Relaxed structures from a DFT study of randomly placed Hf vacancies in HfN (Fm-3m); 2.9 per 100 lattice sites, or 6% of the Hf sites

They can include metastable forms, forms that only their symmetry keeps from distorting, and reference structures, such as a clean host or a free molecule. Many lattices were held, and may come from another functional. Learned potentials proposed many of the starting structures, and made any amorphous part.

A periodic cell (98 Hf and 104 N atoms), relaxed in PBEsol with the lattice free:
202
Lattice="6.7196 -8.9652 6.7141 -11.1983 -6.721 0.0026 4.4844 -6.7252 -11.1966" pbc="T T T"
Hf 0.043 -13.446 -8.959
N -0.014 -11.191 -8.956
Hf 2.239 -11.198 -8.951
N -4.485 -11.119 -8.971
N -2.26 -8.965 -8.955
N 2.256 -8.955 -8.981
Hf 4.535 -8.919 -8.952
N 4.405 -6.737 -8.971
N -4.469 -15.766 -8.948
N -2.166 -13.448 -8.949
Hf -2.29 -11.233 -8.947
Hf 0.001 -8.909 -8.918
Hf 2.167 -6.714 -8.921
Hf -4.424 -15.692 -6.75
Hf -0.058 -15.676 -6.76
Hf -2.283 -13.402 -6.763
Hf -4.477 -11.239 -6.769
Hf 2.189 -8.908 -6.77
Hf 4.572 -6.74 -6.767
N 0.131 -17.8 -6.714
N 2.241 -15.691 -6.702
N -2.235 -15.61 -6.71
N -0.014 -13.46 -6.702
Hf 2.243 -13.444 -6.709
N 4.466 -13.442 -6.708
Hf 6.71 -13.407 -6.703
N -6.725 -11.208 -6.708
N -2.237 -11.169 -6.716
Hf -0.001 -11.245 -6.725
N 2.211 -11.181 -6.7
Hf 4.43 -11.196 -6.715
N 6.645 -11.193 -6.717
N -4.478 -8.963 -6.729
N 0.001 -9.026 -6.709
N 4.483 -8.965 -6.715
Hf -2.199 -8.918 -6.735
N 2.333 -6.727 -6.715
Hf 2.209 -4.533 -6.728
N -4.454 -13.454 -6.64
Hf -0.029 -17.939 -4.551
N 0 -15.702 -4.561
Hf 9.025 -13.406 -4.594
N 2.238 -8.958 -4.558
Hf 2.196 -20.196 -4.472
N 2.223 -17.94 -4.48
Hf 4.488 -17.927 -4.463
N 6.732 -17.926 -4.469
N -4.47 -15.691 -4.484
Hf -2.191 -15.727 -4.492
Hf 2.183 -15.697 -4.45
N 4.47 -15.687 -4.459
Hf 6.732 -15.675 -4.544
N 8.973 -15.667 -4.476
N -2.233 -13.458 -4.486
N 2.231 -13.441 -4.47
Hf 4.473 -13.448 -4.467
N 6.751 -13.44 -4.474
Hf -6.716 -11.218 -4.483
N -4.476 -11.212 -4.494
Hf -2.234 -11.197 -4.479
N 0.002 -11.197 -4.474
N 4.484 -11.198 -4.481
Hf 6.772 -11.199 -4.519
N -6.726 -8.96 -4.494
Hf -4.488 -8.952 -4.494
N -2.228 -8.961 -4.484
Hf 4.434 -8.96 -4.456
Hf 0.04 -8.918 -4.487
Hf 2.208 -6.763 -4.488
N -4.471 -6.726 -4.499
Hf -2.187 -6.731 -4.525
N 4.478 -6.732 -4.501
Hf 0.015 -4.539 -4.527
N 2.244 -4.496 -4.485
N 0.002 -20.169 -4.421
N -2.222 -17.936 -4.425
Hf -4.46 -13.468 -4.423
Hf -0.003 -13.491 -4.427
Hf 2.232 -11.155 -4.435
N 0.009 -6.727 -4.417
N -0.004 -18.025 -2.262
Hf -4.471 -15.691 -2.251
N -2.274 -15.695 -2.255
N 6.726 -15.678 -2.313
N 8.982 -13.44 -2.27
N -6.725 -11.22 -2.263
N 6.737 -11.207 -2.258
N -0.072 -8.946 -2.251
N -2.218 -6.737 -2.254
N 2.242 -6.655 -2.251
Hf -2.227 -4.495 -2.251
N 0.014 -4.524 -2.25
Hf 0.045 -20.252 -2.208
Hf -2.179 -17.9 -2.206
Hf 2.172 -17.846 -2.244
N 2.316 -15.691 -2.248
Hf 4.571 -15.681 -2.192
N -4.475 -13.453 -2.244
Hf -2.184 -13.493 -2.24
Hf 2.202 -13.532 -2.236
Hf 6.73 -13.478 -2.21
N 0.005 -13.364 -2.244
N 4.471 -13.438 -2.241
N 2.242 -11.28 -2.248
Hf -4.485 -11.199 -2.241
N -2.216 -11.214 -2.242
Hf 4.445 -11.171 -2.238
Hf 0.057 -11.114 -2.237
Hf -6.726 -8.959 -2.231
N -4.504 -8.966 -2.24
Hf -2.287 -8.959 -2.247
N 4.518 -8.964 -2.248
N -8.962 -8.924 -2.225
Hf 0.058 -6.774 -2.194
Hf 4.426 -6.765 -2.246
N -6.738 -6.713 -2.193
Hf -4.478 -6.728 -2.232
Hf 2.244 -4.444 -2.246
Hf 0.016 -2.29 -2.235
Hf -0.004 -13.479 -0.055
Hf -4.484 -13.449 -0.056
Hf 2.242 -11.165 -0.053
N -8.968 -6.714 -0.059
N -2.239 -17.936 0.008
Hf -0.001 -17.894 -0.044
N -4.482 -15.657 0.004
Hf -2.196 -15.677 -0.035
Hf 2.151 -15.688 -0.048
N 4.395 -15.686 -0.004
Hf 4.524 -13.49 -0.017
N -2.243 -13.441 0.009
N 2.245 -13.443 -0.01
N 6.729 -13.37 -0.009
Hf -6.723 -11.207 -0.04
N -4.485 -11.21 0.042
Hf -2.238 -11.208 -0.007
N 0.005 -11.214 -0.007
N 4.482 -11.209 -0.01
Hf 6.721 -11.145 -0.025
N -6.727 -8.963 0.025
Hf -4.489 -8.97 0.015
N -2.229 -8.971 0.002
Hf 0.051 -8.966 -0.036
Hf 4.44 -8.957 -0.044
Hf 2.258 -6.77 -0.04
Hf -6.778 -6.714 0.049
N -4.493 -6.728 0.013
Hf -2.23 -6.732 0
N 0.018 -6.725 0.026
N 4.482 -6.721 0.027
N -6.736 -4.481 0.012
Hf -4.476 -4.488 0.013
N -2.226 -4.488 0.003
Hf 0.026 -4.485 0.007
N 2.254 -4.487 0.02
Hf -2.233 -2.24 0.009
N 0.006 -2.234 0.004
N -0.018 -15.686 0.071
N 2.246 -8.963 0.071
Hf -8.962 -8.917 0.06
Hf -2.246 -17.92 2.22
N -2.244 -15.675 2.211
N -0.009 -13.45 2.228
Hf 2.244 -13.462 2.224
N 4.491 -13.461 2.22
N -4.487 -13.438 2.189
N -6.718 -11.213 2.188
N -2.26 -11.208 2.249
Hf 0.013 -11.209 2.238
N 2.254 -11.209 2.216
Hf 4.495 -11.215 2.221
N 6.722 -11.206 2.226
N -4.493 -8.986 2.229
N 0.006 -8.972 2.229
N 4.484 -8.948 2.231
N -2.219 -6.725 2.24
Hf 0.001 -6.729 2.244
N 2.269 -6.745 2.239
N 0.017 -4.469 2.244
Hf -0.008 -15.681 2.292
Hf -4.487 -15.634 2.289
Hf -2.276 -13.436 2.282
Hf -6.757 -8.964 2.28
Hf -2.24 -8.978 2.255
Hf 2.254 -8.962 2.302
Hf 2.291 -4.532 2.302
Hf -4.53 -11.255 2.37
Hf 4.523 -6.69 2.372
Hf -2.288 -15.635 4.442
N -4.472 -15.762 4.483
Hf 0.053 -13.452 4.491
N 2.276 -13.459 4.479
N -2.156 -13.449 4.49
Hf -2.239 -11.251 4.489
N 0.009 -11.206 4.483
Hf 2.243 -11.226 4.474
N 4.495 -11.226 4.471
Hf 0.002 -8.962 4.483
N 2.249 -8.969 4.483
Hf 4.533 -8.982 4.476
N 4.356 -6.855 4.481
Hf -4.445 -15.656 6.706

A periodic cell (98 Hf and 104 N atoms), relaxed in PBEsol with the lattice free:
202
Lattice="-11.1969 0.0023 -6.7169 -4.4914 8.9471 8.9741 4.4905 8.9511 -8.9786" pbc="T T T"
N -6.73 8.943 -13.456
Hf -4.469 8.902 -13.483
N 0.009 8.939 -11.294
N -6.719 6.712 -11.213
Hf -8.948 6.799 -11.164
N -4.48 8.946 -11.202
Hf -2.197 8.937 -11.169
Hf -6.764 8.956 -11.169
N -6.737 11.193 -11.193
Hf -4.477 11.178 -11.192
Hf -4.489 6.724 -11.147
N -8.968 11.335 -9.112
Hf -8.953 4.385 -9.029
N -6.722 4.48 -8.972
N -8.958 6.624 -8.97
Hf -6.783 6.756 -8.958
Hf -2.179 6.757 -8.966
N 2.338 8.945 -9.008
N -6.707 8.968 -8.961
Hf -4.49 8.965 -8.951
N -2.275 8.956 -8.966
Hf -2.159 11.148 -8.961
N -4.493 11.179 -8.959
N -6.738 13.41 -8.965
N -4.485 6.725 -8.944
Hf -6.877 11.165 -8.921
Hf -8.991 13.472 -8.874
Hf -8.963 6.701 -6.763
Hf 0.014 6.758 -6.774
Hf -11.078 9.017 -6.762
Hf -6.859 9.003 -6.766
Hf -2.169 8.955 -6.767
Hf 2.197 8.954 -6.833
N 2.244 11.182 -6.755
N -6.728 2.216 -6.732
Hf -8.96 2.277 -6.663
Hf -11.186 4.471 -6.734
N -8.959 4.477 -6.737
Hf -6.735 4.474 -6.728
N -4.48 4.485 -6.719
Hf -2.223 4.477 -6.729
N -11.188 6.746 -6.719
N -6.728 6.741 -6.725
Hf -4.482 6.734 -6.737
N -2.228 6.719 -6.722
N 2.254 6.712 -6.731
N -4.492 8.967 -6.729
N -6.66 11.191 -6.735
Hf -4.43 11.187 -6.735
N -2.203 11.191 -6.722
Hf 0.009 11.184 -6.74
Hf -11.098 13.423 -6.676
N -8.975 13.443 -6.718
Hf -6.84 13.425 -6.727
N -4.476 13.417 -6.723
Hf -2.159 13.423 -6.696
N -6.639 15.654 -6.731
Hf -11.1 17.838 -6.731
N -8.964 8.83 -6.586
N 0.015 8.954 -6.641
N 2.237 8.981 -4.598
Hf -8.962 13.423 -4.566
Hf -11.198 2.225 -4.487
Hf -6.716 2.221 -4.479
N -4.507 2.227 -4.467
Hf 0.057 4.443 -4.481
N -11.212 4.473 -4.474
Hf -8.962 4.46 -4.455
N -6.719 4.474 -4.48
Hf -4.479 4.486 -4.48
N -2.22 4.476 -4.49
N 2.249 4.553 -4.501
Hf -11.193 6.717 -4.475
N -8.957 6.719 -4.473
Hf -6.731 6.724 -4.487
N -4.48 6.724 -4.495
Hf -2.222 6.732 -4.481
N 0.018 6.7 -4.498
N -11.19 8.963 -4.488
Hf -8.97 9.011 -4.461
N -6.735 8.962 -4.506
Hf -4.481 8.964 -4.491
N -2.203 8.971 -4.491
N 0.023 11.114 -4.479
Hf -11.193 11.191 -4.475
Hf -6.779 11.194 -4.539
N -4.48 11.197 -4.501
Hf -2.156 11.225 -4.484
Hf 2.195 11.2 -4.511
N -11.202 13.427 -4.459
N -6.752 13.426 -4.49
Hf -4.531 13.421 -4.502
N -2.303 13.424 -4.482
Hf -11.172 15.668 -4.519
Hf -6.773 15.658 -4.53
N -4.481 15.654 -4.48
N -8.959 2.211 -4.445
Hf 0.067 8.923 -4.398
N -8.967 11.196 -4.377
N -8.971 15.654 -4.383
N -2.228 2.229 -2.251
Hf 0.049 2.225 -2.273
N -13.355 4.473 -2.26
N -4.477 4.458 -2.26
N 0.009 4.477 -2.251
Hf -4.478 6.725 -2.257
N -6.706 11.193 -2.261
Hf -4.483 11.199 -2.259
N -2.197 11.192 -2.267
N -4.47 13.441 -2.252
Hf -2.175 13.426 -2.273
N -6.732 15.66 -2.25
N -6.72 2.225 -2.225
Hf -4.482 2.178 -2.205
Hf -11.174 4.467 -2.223
N -8.943 4.466 -2.217
Hf -6.715 4.477 -2.23
Hf -2.24 4.47 -2.248
N -11.229 6.716 -2.224
Hf -8.961 6.702 -2.222
N -6.718 6.719 -2.238
N -2.218 6.723 -2.245
Hf 0.06 6.749 -2.237
Hf -11.256 8.996 -2.229
N -8.98 8.952 -2.218
Hf -6.721 8.957 -2.236
N -4.497 8.955 -2.249
Hf -2.266 8.965 -2.244
N -0.043 8.973 -2.225
N -11.133 11.189 -2.232
Hf -8.925 11.198 -2.175
Hf 0.118 11.212 -2.236
Hf -11.246 13.389 -2.236
N -8.974 13.429 -2.237
Hf -6.73 13.427 -2.237
N 0.013 13.426 -2.156
Hf 0.04 15.628 -2.24
Hf -4.482 15.69 -2.21
N -2.227 15.656 -2.246
Hf -4.469 4.523 -0.055
N -13.453 6.721 -0.09
Hf -2.263 11.193 -0.057
Hf -2.288 2.203 -0.009
N -0.003 2.205 -0.014
N -4.473 2.307 0
Hf -8.971 4.468 0.027
N -6.712 4.454 0.023
N -2.236 4.463 -0.005
Hf -11.265 6.703 0.048
N -8.977 6.71 0.016
Hf -6.707 6.706 0.015
N -4.472 6.74 0.015
Hf -2.228 6.717 -0.006
Hf -13.445 8.937 0.004
N -11.214 8.939 0.011
Hf -8.972 8.942 0.019
N -6.722 8.943 0.017
Hf -4.473 8.963 -0.002
N -2.198 8.964 0.003
Hf -11.26 11.176 -0.019
N -8.988 11.184 0.028
Hf -6.717 11.189 0.012
N -4.486 11.165 0.018
N -0.066 11.197 -0.008
Hf -8.971 13.42 0.024
N -6.725 13.444 0.006
Hf -4.49 13.365 -0.005
N -2.229 13.431 -0.003
N -4.493 15.585 0.001
Hf -2.316 15.69 -0.017
N -0.092 15.651 -0.008
N -13.448 11.155 0.091
N -4.471 4.469 2.162
Hf -2.284 4.464 2.243
N -2.24 6.72 2.231
N -8.981 8.934 2.23
Hf -8.969 11.185 2.247
N -2.232 11.192 2.159
N -4.476 13.437 2.243
Hf -8.912 6.693 2.252
N -6.69 6.705 2.262
Hf -4.481 6.675 2.295
Hf -11.271 8.893 2.251
N -4.467 8.945 2.254
N -13.431 9.008 2.251
Hf -6.704 8.95 2.262
Hf -2.233 9.006 2.279
N -6.708 11.188 2.258
Hf -4.439 11.19 2.29
Hf -2.244 13.38 2.27
Hf -2.299 6.618 4.444
Hf -8.978 8.931 4.441
Hf -6.675 6.668 4.494
N -4.476 6.798 4.503
N -11.21 8.932 4.504
N -6.711 8.938 4.504
N -2.244 8.858 4.484
Hf -4.421 9.028 4.493
Hf -6.786 11.178 4.486
N -4.559 11.203 4.491
N -4.491 8.933 6.73
Hf -6.758 8.94 6.76

A periodic cell (98 Hf and 104 N atoms), relaxed in PBEsol with the lattice free:
202
Lattice="0.0003 -8.9636 8.972 -4.4836 8.9701 8.9784 -13.4193 -2.2344 -2.237" pbc="T T T"
Hf -13.416 -4.479 0.016
N -8.941 -2.262 -0.009
N -13.391 -2.229 0.001
Hf -11.183 -2.242 0.001
Hf -8.892 -0.032 0.003
Hf -6.708 -2.234 0.099
Hf -4.544 0.027 0.056
Hf -11.233 -4.485 2.238
N -9.033 -4.493 2.221
Hf -8.836 -2.256 2.231
N -11.168 -2.249 2.24
N -6.71 -2.249 2.249
N -13.441 0.02 2.25
Hf -11.225 -0.009 2.232
N -4.406 0.007 2.247
Hf -2.195 0.014 2.249
Hf -4.556 2.216 2.242
N -13.445 -4.49 2.259
Hf -13.434 -2.228 2.252
Hf -4.582 -2.238 2.263
N -2.261 -2.242 2.256
N -9.033 -0.036 2.254
Hf -8.891 2.177 2.258
N -2.265 2.247 2.271
N -8.956 -6.718 4.396
Hf -8.898 -4.51 4.412
Hf -6.723 -2.261 4.398
N -8.946 -2.239 4.449
Hf -8.892 -0.014 4.432
Hf -4.549 0.005 4.442
Hf -6.725 2.218 4.446
N -13.405 -6.719 4.502
Hf -11.122 -6.716 4.514
Hf -6.782 -6.679 4.477
Hf -13.434 -4.488 4.499
N -11.169 -4.479 4.496
Hf -4.498 -4.507 4.472
N -2.262 -4.405 4.491
N -13.417 -2.242 4.499
Hf -11.176 -2.248 4.477
N -4.488 -2.243 4.498
Hf -2.243 -2.185 4.485
Hf -13.42 0.005 4.495
N -11.166 -0.002 4.477
N -2.28 0.025 4.491
N -13.419 2.246 4.483
Hf -11.17 2.243 4.477
N -8.954 2.226 4.513
N -4.487 2.242 4.483
Hf -2.24 2.233 4.472
Hf -15.666 2.256 4.491
N -6.729 4.464 4.468
N -6.714 -4.487 4.603
N -6.721 -0.009 4.571
N -8.95 -4.346 6.567
Hf -13.419 -11.185 6.73
N -8.93 -9.044 6.726
N -13.4 -8.945 6.721
Hf -11.112 -8.914 6.733
Hf -6.755 -8.911 6.682
Hf -13.461 -6.714 6.742
N -11.232 -6.709 6.737
N -6.65 -6.714 6.739
Hf -4.42 -6.705 6.686
N -13.374 -4.486 6.735
N -4.528 -4.484 6.739
Hf -2.24 -4.522 6.686
N -11.157 -2.258 6.742
N -6.733 -2.26 6.743
Hf -4.509 -2.252 6.741
N -2.263 -2.252 6.726
Hf -13.405 -2.246 6.746
Hf -8.936 -2.215 6.71
Hf -15.65 0 6.742
N -13.417 0.002 6.74
Hf -11.182 0.001 6.735
N -8.95 0.034 6.724
N -4.488 -0.011 6.725
Hf -2.249 -0.002 6.74
N -15.662 2.244 6.741
Hf -13.402 2.249 6.74
N -6.726 2.247 6.712
Hf -4.506 2.234 6.729
N -2.255 2.247 6.729
N -11.174 2.256 6.745
Hf -8.952 2.256 6.748
Hf -15.665 4.494 6.73
N -13.42 4.462 6.731
Hf -11.185 4.499 6.684
Hf -6.723 4.504 6.743
N -4.48 4.488 6.73
Hf -13.404 6.678 6.729
N -2.231 -6.723 6.804
Hf -11.037 -4.52 6.769
Hf -6.864 -4.536 6.818
Hf -6.721 0.003 6.791
N -8.96 4.507 6.776
Hf -8.966 6.749 6.791
N -8.948 -2.089 8.849
N -6.717 -8.947 8.884
Hf -11.021 -6.683 8.935
N -11.185 4.495 8.903
N -2.26 -8.953 8.971
Hf -13.405 -8.937 8.971
N -11.154 -8.944 8.975
N -13.373 -6.706 8.968
Hf -6.813 -6.722 8.987
N -4.506 -6.713 8.958
Hf -2.246 -6.726 9.038
Hf -13.446 -4.479 8.975
N -11.206 -4.484 8.968
N -6.683 -4.482 8.995
Hf -4.452 -4.491 8.985
N -2.248 -4.485 8.958
Hf -11.044 -2.283 9.009
Hf -6.847 -2.261 9.033
Hf -15.666 -2.22 8.987
N -13.38 -2.246 8.982
N -4.521 -2.248 8.981
Hf -2.247 -2.236 8.973
N -15.665 0.003 8.99
Hf -13.396 -0.01 8.98
N -11.164 -0.001 8.99
Hf -8.946 0.043 9.044
N -6.73 0.006 9.024
Hf -4.501 0.003 8.99
N -2.248 -0.002 8.982
Hf -15.669 2.242 8.998
N -13.42 2.243 8.951
N -4.483 2.247 8.996
Hf -11.179 2.293 9.034
N -8.951 2.285 9.014
Hf -6.729 2.261 8.964
N -15.645 4.488 8.98
Hf -13.366 4.491 9.02
N -6.736 4.499 9.012
Hf -4.495 4.482 8.976
Hf -6.72 6.748 9.004
N -4.484 6.73 8.979
N -8.961 6.753 9.022
N -8.931 -6.871 9.103
Hf -9.005 4.506 9.053
Hf -13.418 -6.701 11.203
N -11.152 -6.719 11.196
N -6.728 -6.632 11.205
Hf -15.659 -4.466 11.224
N -13.375 -4.475 11.201
N -4.527 -4.481 11.212
Hf -2.243 -4.48 11.213
Hf -11.041 -4.44 11.176
Hf -6.868 -4.4 11.169
Hf -13.451 -2.256 11.206
N -11.221 -2.263 11.202
N -15.694 -2.217 11.222
N -6.67 -2.216 11.231
Hf -4.45 -2.237 11.216
N -2.244 -2.234 11.221
Hf -11.132 -0.067 11.234
Hf -15.606 0.016 11.234
N -13.377 0.01 11.224
N -4.499 0.005 11.23
N -8.951 0.116 11.238
N -11.183 2.178 11.241
N -15.659 2.251 11.236
Hf -13.361 2.288 11.162
N -6.735 2.262 11.161
N -8.878 4.522 11.247
N -4.466 4.483 11.225
Hf -6.767 0.014 11.262
Hf -4.528 2.245 11.276
Hf -8.976 2.343 11.282
Hf -6.677 4.454 11.291
N -8.951 -4.635 11.359
Hf -13.413 -4.475 13.433
N -11.17 -4.475 13.414
Hf -4.504 -4.475 13.446
Hf -6.782 -2.272 13.421
Hf -11.131 -2.24 13.41
N -11.171 0.023 13.443
Hf -8.921 0.039 13.437
N -15.668 -4.467 13.459
N -2.251 -4.477 13.456
Hf -8.947 -4.442 13.483
Hf -15.659 -2.219 13.465
N -13.407 -2.222 13.457
N -4.506 -2.224 13.454
N -6.731 -0.059 13.468
N -15.666 0.017 13.47
Hf -4.538 0.047 13.466
Hf -13.415 0.05 13.487
N -4.407 2.249 13.471
N -9.047 2.258 13.472
Hf -4.54 4.439 13.477
N -8.953 -2.215 13.553
N -15.649 -2.214 15.708
N -11.185 -2.216 15.714
N -6.736 -2.213 15.707
Hf -4.499 -2.228 15.697
N -8.976 0.024 15.714
N -4.484 0.017 15.706
Hf -6.727 0.05 15.668
Hf -4.534 2.258 15.671
